Relaxed structures from a DFT study of one added water molecule (whole or as two hydroxyls) in amorphous Ga-Zn oxide (Ga:Zn = 1:5)

They can include metastable forms and reference structures, such as a clean host or a free molecule. Learned potentials proposed many of the starting structures, and made any amorphous part.

A periodic cell (Ga12H2O79Zn60), relaxed in r2SCAN:
153
Lattice="12.4148 0 0 0 12.4148 0 0 0 12.4148" pbc="T T T"
O 12.314 0.776 0.209
Ga 0.338 11.379 0.177
Zn 11.054 8.292 0.278
O 3.433 8.993 0.28
H 2.767 8.305 0.421
Zn 9.056 6.058 0.797
Zn 10.589 1.461 0.964
O 1.664 4.849 1.026
O 9.298 7.96 1.087
O 10.914 5.142 1.336
O 4.602 5.412 1.279
O 0.206 7.886 1.254
Zn 7.656 9.482 1.307
O 3.519 12.307 1.332
Zn 5.398 0.203 1.366
O 6.154 8.223 1.57
Zn 2.879 10.488 1.6
O 9.708 12.186 1.559
Zn 6.758 3.371 1.699
O 7.602 5.168 1.742
Zn 0.417 6.134 1.847
O 6.397 11.03 1.92
O 6.72 1.482 1.976
O 0.803 11.021 1.95
H 2.752 0.645 2.145
Ga 3.048 5.147 2.233
Zn 6.067 6.401 2.162
Zn 0.439 9.206 2.579
Zn 7.876 12.154 2.579
O 11.34 2.182 2.652
Zn 0.383 0.541 2.844
O 2.139 1.24 2.799
Ga 11.182 4.04 2.862
Zn 5.4 9.645 2.932
Zn 9.378 8.23 3.01
O 2.415 6.645 3.054
O 8.596 10.144 3.156
Zn 10.367 11.075 3.191
O 3.557 9.907 3.297
O 3.664 3.833 3.397
O 0.207 4.951 3.547
O 10.994 9.231 3.501
Zn 8.245 4.913 3.616
O 6.705 3.699 3.867
Zn 6.66 1.723 4.004
Ga 3.13 2.141 4.043
O 5.283 6.146 4.037
O 8.472 6.834 4.033
O 9.83 3.975 4.086
O 8.374 0.774 4.209
Zn 10.212 1.532 4.199
O 11.546 12.269 4.193
O 0.977 8.702 4.414
O 4.793 1.546 4.54
Ga 5.104 4.313 4.534
Zn 0.895 6.688 4.481
Zn 3.536 6.881 4.645
O 6.253 9.042 4.618
Zn 6.701 7.187 4.917
Zn 2.588 9.694 4.888
Zn 7.949 9.935 4.979
Zn 0.993 4.149 5.191
Ga 11.69 8.883 5.174
O 1.941 2.527 5.355
O 11.509 7.083 5.478
O 2.163 5.772 5.716
Zn 9.544 6.955 5.662
Zn 0.1 11.765 5.858
Zn 10.404 3.925 5.988
O 3.596 8.297 5.981
O 10.085 2.025 6.125
Zn 5.115 9.457 6.116
Zn 8.445 0.753 6.298
O 4.7 4.129 6.291
O 8.98 8.723 6.29
Zn 4.981 1.175 6.417
O 1.761 10.658 6.411
O 7.959 11.211 6.424
O 11.527 10.102 6.528
O 5.025 11.405 6.541
O 12.184 4.247 6.704
O 6.866 6.55 6.732
O 9.702 5.486 6.893
O 6.795 1.498 7.024
Zn 2.898 4.568 7.081
O 0.242 0.701 7.182
Zn 1.747 1.878 7.188
Zn 11.935 6.137 7.182
Zn 9.688 10.394 7.288
Zn 3.2 11.451 7.372
O 3.412 0.977 7.529
Zn 5.451 5.465 7.523
Ga 11.021 1.343 7.611
Zn 2.781 7.489 7.556
Zn 7.673 8.135 7.634
Ga 6.54 11.262 7.607
Zn 8.123 5.289 7.72
Zn 0.698 9.515 7.654
O 6.188 9.366 7.831
O 9.795 12.412 7.818
O 0.83 7.514 7.867
O 3.765 5.933 8.277
O 1.909 3.486 8.384
Zn 6.734 2.632 8.552
Zn 12.402 3.939 8.807
O 6.79 4.664 8.84
O 11.119 2.471 9.057
O 11.632 5.79 9.178
Zn 4.895 9.448 9.29
O 9.442 10 9.268
O 3.724 11.106 9.289
O 6.912 11.783 9.318
Zn 4.071 0.578 9.372
O 8.25 7.363 9.376
O 3.272 8.438 9.366
Zn 8.819 11.965 9.421
O 5.038 2.247 9.535
O 0.488 9.423 9.584
Zn 3.285 3.074 9.68
Ga 0.313 7.35 9.743
Zn 9.957 6.448 9.989
Zn 3.563 6.626 10.081
O 7.892 2.276 10.162
Zn 11.099 9.734 10.17
Zn 7.054 6.098 10.266
Zn 8.038 9.105 10.337
Zn 2.317 9.926 10.264
Zn 9.857 1.936 10.375
O 2.561 1.471 10.675
O 1.648 6.567 10.785
O 11.146 7.792 10.799
O 6.085 9.253 10.833
O 9.843 0.104 10.936
Zn 6.17 1.805 11.084
O 0.373 3.733 11.131
O 3.413 4.458 11.074
O 5.364 6.458 11.152
Zn 6.411 11.152 11.163
O 8.766 5.52 11.309
Zn 0.857 1.821 11.364
Zn 8.167 3.704 11.458
Ga 1.705 4.94 11.621
O 5.359 0.202 11.736
O 1.861 11.135 11.66
Zn 3.253 0.125 11.868
Ga 4.952 4.837 12.008
O 8.183 10.33 12.004
O 9.857 2.819 12.19
O 6.251 3.538 12.155
Zn 11.248 4.117 12.173
O 11.238 10.335 12.155
Zn 5.204 8.239 12.264
Ga 9.664 11.367 12.303

A periodic cell (Ga12H2O79Zn60), relaxed in HSE06:
153
Lattice="12.4148 0 0 0 12.4148 0 0 0 12.4148" pbc="T T T"
Ga 0.347 11.368 0.182
O 12.333 0.767 0.257
Zn 11.059 8.286 0.273
O 3.434 9.013 0.313
H 2.768 8.33 0.447
Zn 9.051 6.054 0.788
Zn 10.582 1.459 0.964
O 1.681 4.851 1.024
O 9.303 7.954 1.082
O 10.914 5.132 1.334
O 4.61 5.399 1.285
O 0.199 7.87 1.259
Zn 7.653 9.497 1.307
O 3.517 12.322 1.341
Zn 5.399 0.199 1.365
O 9.704 12.182 1.547
O 6.159 8.229 1.57
Zn 2.888 10.51 1.642
Zn 6.726 3.383 1.706
O 7.601 5.172 1.741
Zn 0.422 6.119 1.842
O 0.82 10.998 1.942
O 6.404 11.037 1.929
O 6.714 1.489 1.978
H 2.752 0.662 2.156
Ga 3.055 5.146 2.236
Zn 6.066 6.407 2.158
O 11.326 2.194 2.648
Zn 0.431 9.192 2.576
Zn 7.879 12.169 2.57
Zn 0.378 0.562 2.805
O 2.144 1.243 2.81
Ga 11.175 4.046 2.863
Zn 5.413 9.649 2.945
Zn 9.377 8.229 3
O 2.419 6.635 3.058
O 8.6 10.14 3.156
Zn 10.368 11.073 3.186
O 3.576 9.925 3.326
O 3.673 3.832 3.393
O 0.197 4.956 3.544
O 10.993 9.23 3.499
Zn 8.246 4.913 3.608
O 6.698 3.707 3.86
Zn 6.659 1.733 3.999
Ga 3.137 2.146 4.047
O 5.286 6.149 4.037
O 8.476 6.834 4.035
O 9.832 3.989 4.086
O 8.372 0.774 4.209
Zn 10.216 1.522 4.203
O 11.557 12.271 4.17
O 0.972 8.697 4.409
O 4.791 1.54 4.54
Ga 5.105 4.321 4.529
Zn 0.896 6.687 4.486
O 6.262 9.039 4.628
Zn 3.537 6.873 4.653
Zn 6.709 7.184 4.915
Zn 2.579 9.683 4.895
Zn 7.953 9.932 4.981
Zn 0.988 4.152 5.185
Ga 11.69 8.88 5.163
O 1.956 2.545 5.354
O 11.508 7.09 5.481
O 2.158 5.768 5.715
Zn 9.548 6.951 5.662
Zn 0.099 11.767 5.851
Zn 10.399 3.925 5.989
O 3.596 8.298 5.985
O 10.086 2.025 6.122
Zn 5.123 9.446 6.121
Zn 8.439 0.753 6.301
O 4.701 4.143 6.279
O 8.979 8.717 6.291
Zn 4.987 1.152 6.412
O 1.757 10.657 6.414
O 7.962 11.206 6.43
O 11.525 10.1 6.508
O 5.033 11.396 6.553
O 12.181 4.251 6.697
O 6.857 6.554 6.734
O 9.696 5.483 6.894
O 6.796 1.51 7.017
Zn 2.901 4.569 7.079
O 0.234 0.71 7.166
Zn 1.748 1.877 7.176
Zn 11.935 6.138 7.18
Zn 9.691 10.388 7.285
Zn 3.204 11.447 7.367
O 3.407 0.969 7.518
Zn 5.449 5.455 7.527
Ga 11.018 1.343 7.604
Zn 2.788 7.491 7.565
Zn 7.671 8.132 7.633
Zn 0.682 9.511 7.643
Ga 6.547 11.243 7.611
Zn 8.107 5.298 7.702
O 6.186 9.36 7.839
O 9.799 12.412 7.81
O 0.832 7.514 7.867
O 3.764 5.931 8.277
O 1.908 3.482 8.381
Zn 6.725 2.624 8.561
Zn 12.394 3.933 8.787
O 6.791 4.663 8.837
O 11.107 2.471 9.046
O 11.633 5.79 9.176
Zn 4.894 9.455 9.301
O 9.453 9.99 9.266
O 3.719 11.107 9.286
O 6.932 11.766 9.312
Zn 4.035 0.588 9.364
O 8.244 7.365 9.379
O 3.276 8.436 9.371
Zn 8.841 11.947 9.415
O 5.026 2.246 9.532
O 0.484 9.417 9.571
Zn 3.272 3.077 9.694
Ga 0.315 7.343 9.736
Zn 9.956 6.457 9.988
Zn 3.557 6.624 10.08
O 7.884 2.271 10.168
Zn 11.107 9.73 10.179
Zn 2.302 9.938 10.239
Zn 7.054 6.092 10.263
Zn 8.034 9.111 10.335
Zn 9.846 1.931 10.367
O 2.569 1.47 10.692
O 1.641 6.558 10.781
O 11.155 7.789 10.794
O 6.083 9.265 10.842
O 9.862 0.098 10.93
Zn 6.145 1.819 11.085
O 3.413 4.464 11.081
O 0.383 3.722 11.158
O 5.363 6.46 11.159
Zn 6.419 11.165 11.154
O 8.768 5.51 11.302
Zn 0.873 1.818 11.404
Zn 8.164 3.694 11.463
Ga 1.706 4.939 11.623
O 1.844 11.152 11.631
O 5.359 0.203 11.738
Zn 3.259 0.104 11.875
Ga 4.949 4.846 12.009
O 8.191 10.338 12.002
O 9.858 2.811 12.182
O 6.244 3.547 12.157
Zn 11.243 4.107 12.174
O 11.243 10.338 12.158
Zn 5.197 8.257 12.271
Ga 9.672 11.367 12.296

A periodic cell (Ga12H2O79Zn60), relaxed in r2SCAN:
153
Lattice="12.4148 0 0 0 12.4148 0 0 0 12.4148" pbc="T T T"
H 2.385 7.982 0.238
Ga 0.373 11.454 0.211
Zn 11.058 8.3 0.265
Zn 9.043 6.034 0.741
O 3.219 7.978 0.73
Zn 10.665 1.422 0.917
O 1.63 4.808 0.978
O 9.303 7.916 1.031
Zn 7.513 9.46 1.24
Zn 5.362 0.273 1.283
O 4.656 5.142 1.282
O 10.943 5.095 1.314
O 0.215 7.903 1.261
O 3.498 0.582 1.405
O 5.986 8.22 1.456
H 3.002 7.601 1.624
O 9.718 12.19 1.555
Zn 6.722 3.346 1.659
O 7.592 5.156 1.676
Zn 0.363 6.102 1.725
O 6.305 11.054 1.851
O 6.778 1.448 1.951
Zn 6.023 6.381 2.034
O 0.641 11.235 2.051
Ga 3.043 4.996 2.168
Zn 0.438 9.333 2.493
Zn 7.842 12.148 2.502
Zn 2.732 11.71 2.563
O 11.371 2.138 2.652
Ga 11.195 4.002 2.841
Zn 5.281 9.672 2.835
O 2.516 6.595 2.934
Zn 9.344 8.246 2.937
Zn 0.229 0.612 3.064
O 8.512 10.117 3.1
Zn 10.281 11.078 3.208
O 3.495 10.154 3.311
O 3.567 3.712 3.393
O 0.227 4.918 3.524
Zn 8.243 4.885 3.542
O 10.967 9.247 3.455
O 1.969 0.667 3.805
O 6.721 3.654 3.79
O 5.302 6.048 3.939
Zn 6.663 1.681 3.978
O 9.822 3.894 4.048
O 8.465 6.808 3.957
O 8.336 0.714 4.231
Zn 10.117 1.542 4.247
Ga 3.076 2.048 4.189
Zn 0.916 6.688 4.33
O 0.976 8.676 4.299
O 11.327 12.263 4.331
Ga 5.095 4.19 4.461
Zn 3.613 6.814 4.541
O 6.17 9.003 4.524
O 4.827 1.663 4.619
Zn 6.681 7.15 4.82
Zn 2.565 9.659 4.87
Zn 7.864 9.919 4.93
Ga 11.7 8.861 5.102
Zn 0.901 4.181 5.221
O 11.512 7.059 5.412
O 2.17 2.832 5.611
Zn 9.529 6.973 5.576
O 2.151 5.804 5.659
Zn 0.106 11.718 5.812
O 3.563 8.233 5.882
Zn 10.345 3.909 5.983
Zn 5.086 9.389 6.079
O 10.05 2.033 6.226
O 4.779 4.2 6.247
O 8.93 8.702 6.235
Zn 8.429 0.685 6.325
O 1.727 10.596 6.388
O 7.926 11.141 6.431
Zn 5.004 1.109 6.456
O 11.53 10.028 6.503
O 5.024 11.352 6.49
O 12.121 4.235 6.734
O 6.837 6.573 6.663
O 9.663 5.505 6.822
Zn 2.961 4.33 6.937
O 6.804 1.461 7.035
O 0.253 0.667 7.125
Zn 2.535 7.12 7.143
Zn 1.746 1.816 7.245
Zn 11.798 6.146 7.154
Zn 9.688 10.326 7.248
Zn 3.19 11.396 7.296
O 3.411 0.902 7.531
Zn 5.407 5.556 7.5
Ga 11.044 1.265 7.633
Zn 8.072 5.3 7.641
Zn 7.647 8.121 7.607
Ga 6.498 11.18 7.606
Zn 0.69 9.502 7.663
O 6.097 9.284 7.822
O 9.804 12.347 7.803
O 0.785 7.502 7.851
O 3.696 6.003 8.217
O 1.916 3.476 8.388
Zn 6.691 2.639 8.522
Zn 0.011 3.951 8.801
O 6.752 4.653 8.766
O 11.586 5.775 9.124
O 11.393 2.205 9.229
O 9.509 9.929 9.248
O 3.658 10.943 9.184
O 8.254 7.317 9.324
O 6.902 11.685 9.309
Zn 3.989 0.439 9.423
Zn 4.926 9.38 9.367
Zn 8.805 11.866 9.392
O 5.014 2.136 9.507
O 0.581 9.391 9.604
Zn 3.272 2.966 9.668
Ga 0.295 7.303 9.728
Zn 9.945 6.446 9.963
Zn 3.516 6.585 10.027
O 7.92 2.253 10.091
Zn 7.082 6.042 10.235
Zn 11.169 9.738 10.184
Zn 8.109 9.062 10.345
Zn 9.839 1.857 10.376
Zn 2.341 9.953 10.379
O 2.41 1.341 10.51
O 3.623 8.463 10.456
O 1.607 6.479 10.733
Zn 0.529 1.718 10.773
O 11.159 7.778 10.781
O 9.809 0.026 10.899
O 6.218 9.19 10.862
Zn 6.2 1.693 11.01
O 0.317 3.744 11.026
O 3.4 4.364 11.043
O 5.416 6.298 11.125
Zn 6.415 11.088 11.205
O 8.807 5.457 11.267
Zn 8.164 3.649 11.447
Ga 1.695 4.844 11.564
O 5.303 0.132 11.663
O 1.956 11.097 11.843
Zn 3.061 0.319 12.016
Ga 4.963 4.707 11.951
O 8.228 10.307 12.03
O 6.275 3.416 12.099
Zn 11.23 4.077 12.121
Zn 5.007 8.129 12.062
O 9.849 2.775 12.176
O 11.3 10.331 12.163
Ga 9.704 11.339 12.317
O 12.264 0.793 12.351

A periodic cell (Ga12H2O79Zn60), relaxed in HSE06:
153
Lattice="12.4148 0 0 0 12.4148 0 0 0 12.4148" pbc="T T T"
Ga 0.37 11.452 0.215
H 2.377 7.991 0.267
Zn 11.075 8.293 0.26
Zn 9.044 6.027 0.73
O 3.211 7.978 0.749
Zn 10.66 1.416 0.919
O 1.645 4.804 0.972
O 9.328 7.898 1.027
Zn 5.37 0.285 1.287
O 4.66 5.138 1.282
O 10.955 5.08 1.31
O 0.226 7.894 1.262
Zn 7.495 9.493 1.254
O 3.506 0.582 1.406
O 5.982 8.234 1.457
O 9.714 12.183 1.548
H 2.997 7.588 1.634
Zn 6.697 3.363 1.664
O 7.593 5.164 1.677
Zn 0.369 6.089 1.718
O 6.309 11.072 1.877
O 6.779 1.467 1.957
Zn 6.023 6.392 2.027
O 0.635 11.231 2.048
Ga 3.049 4.993 2.166
Zn 0.444 9.325 2.493
Zn 7.846 12.172 2.505
Zn 2.732 11.728 2.575
O 11.363 2.141 2.651
Ga 11.197 4 2.839
Zn 5.274 9.689 2.849
O 2.513 6.585 2.93
Zn 9.348 8.244 2.923
Zn 0.227 0.614 3.064
O 8.518 10.108 3.1
Zn 10.287 11.071 3.198
O 3.49 10.172 3.326
O 3.581 3.718 3.393
O 0.222 4.92 3.521
Zn 8.248 4.889 3.536
O 10.971 9.244 3.453
O 1.966 0.699 3.788
O 6.711 3.672 3.791
O 5.3 6.069 3.936
Zn 6.658 1.702 3.98
O 9.828 3.906 4.043
O 8.468 6.811 3.96
O 8.33 0.721 4.234
Ga 3.088 2.057 4.189
Zn 10.118 1.531 4.255
Zn 0.912 6.685 4.336
O 0.971 8.671 4.299
O 11.328 12.258 4.326
Ga 5.096 4.223 4.454
Zn 3.604 6.823 4.534
O 6.171 9.009 4.532
O 4.821 1.627 4.61
Zn 6.689 7.158 4.817
Zn 2.553 9.658 4.875
Zn 7.866 9.918 4.931
Ga 11.698 8.858 5.094
Zn 0.905 4.182 5.216
O 11.509 7.065 5.414
O 2.178 2.838 5.603
Zn 9.531 6.97 5.579
O 2.149 5.804 5.655
Zn 0.093 11.718 5.828
O 3.557 8.238 5.879
Zn 10.347 3.909 5.977
Zn 5.091 9.374 6.089
O 10.052 2.035 6.226
O 4.776 4.212 6.232
O 8.925 8.697 6.238
Zn 8.421 0.685 6.331
Zn 5.009 1.081 6.444
O 1.722 10.596 6.395
O 7.928 11.136 6.438
O 11.527 10.021 6.493
O 5.026 11.337 6.508
O 12.122 4.236 6.725
O 6.828 6.576 6.66
O 9.66 5.499 6.821
Zn 2.961 4.329 6.929
O 6.801 1.479 7.02
O 0.246 0.681 7.12
Zn 2.537 7.114 7.137
Zn 1.752 1.817 7.231
Zn 11.798 6.141 7.152
Zn 9.689 10.319 7.249
Zn 3.19 11.391 7.303
O 3.408 0.894 7.523
Zn 5.404 5.545 7.502
Ga 11.04 1.271 7.631
Zn 8.057 5.305 7.616
Zn 7.644 8.115 7.609
Ga 6.504 11.155 7.609
Zn 0.68 9.493 7.658
O 6.094 9.274 7.832
O 9.807 12.35 7.798
O 0.786 7.498 7.851
O 3.698 6.011 8.216
O 1.922 3.471 8.383
Zn 6.688 2.63 8.527
Zn 0.011 3.944 8.793
O 6.755 4.652 8.758
O 11.586 5.772 9.123
O 11.383 2.209 9.223
O 9.514 9.922 9.25
O 3.65 10.942 9.189
O 8.251 7.319 9.329
O 6.912 11.674 9.3
Zn 3.97 0.446 9.411
Zn 4.922 9.395 9.385
Zn 8.818 11.852 9.384
O 5.008 2.135 9.504
O 0.581 9.383 9.596
Zn 3.266 2.966 9.681
Ga 0.297 7.293 9.72
Zn 9.945 6.451 9.964
Zn 3.514 6.588 10.028
O 7.918 2.252 10.091
Zn 7.085 6.029 10.228
Zn 11.175 9.729 10.189
Zn 9.836 1.849 10.378
Zn 8.104 9.062 10.35
Zn 2.333 9.948 10.381
O 2.419 1.337 10.521
O 3.622 8.461 10.466
O 1.603 6.467 10.723
Zn 0.543 1.718 10.793
O 11.17 7.772 10.775
O 9.794 0.022 10.905
O 6.214 9.207 10.87
Zn 6.185 1.71 11.01
O 0.33 3.738 11.034
O 3.405 4.367 11.049
O 5.422 6.297 11.128
Zn 6.429 11.103 11.196
O 8.809 5.446 11.259
Zn 8.168 3.638 11.45
Ga 1.702 4.842 11.562
O 5.315 0.138 11.672
O 1.946 11.096 11.843
Zn 3.074 0.297 12.022
Ga 4.965 4.715 11.952
O 8.229 10.306 12.037
O 6.275 3.428 12.1
Zn 11.235 4.063 12.119
Zn 5.004 8.136 12.062
O 9.853 2.77 12.172
O 11.299 10.333 12.161
Ga 9.704 11.333 12.314
O 12.257 0.784 12.351
